Relaxed structures from a DFT study of gaseous IO2; name: iodine dioxide

They can include metastable forms and fragments. An ion may have rearranged or come apart. Learned potentials proposed many of the starting structures.

The neutral form of IO2 (1 I and 2 O atoms, doublet), relaxed in ωB97X-D3(BJ):
3
pbc="F F F"
I 0.404 0.465 0.303
O -1.361 0.604 0.113
O 0.957 -1.068 -0.416

The cation of IO2 (1 I and 2 O atoms, charge +1, singlet), relaxed in ωB97X-D3(BJ):
3
pbc="F F F"
I 0.414 0.469 0.324
O -1.343 0.588 0.099
O 0.929 -1.057 -0.424

The anion of IO2 (1 I and 2 O atoms, charge -1, singlet), relaxed in ωB97X-D3(BJ):
3
pbc="F F F"
I 0.46 0.451 0.324
O -1.362 0.7 0.156
O 0.902 -1.151 -0.48
